Relaxed crystal structures

SrCa(CO3)2 (Pmc21), relaxed in r2SCAN:
{"group": "Pmc2_1", "cell": {"a": 5.031, "b": 8.171, "c": 5.864}, "sites": [["Sr", "2a", 0, 0.1679, 0.758], ["Ca", "2b", 0.5, 0.3348, 0.2424], ["C", "2a", 0, 0.5161, 0.9137], ["C", "2b", 0.5, 0.9942, 0.0871], ["O", "2a", 0, 0.6716, 0.888], ["O", "2b", 0.5, 0.8368, 0.0847], ["O", "4c", 0.2229, 0.438, 0.9204], ["O", "4c", 0.2804, 0.0744, 0.0945]]}
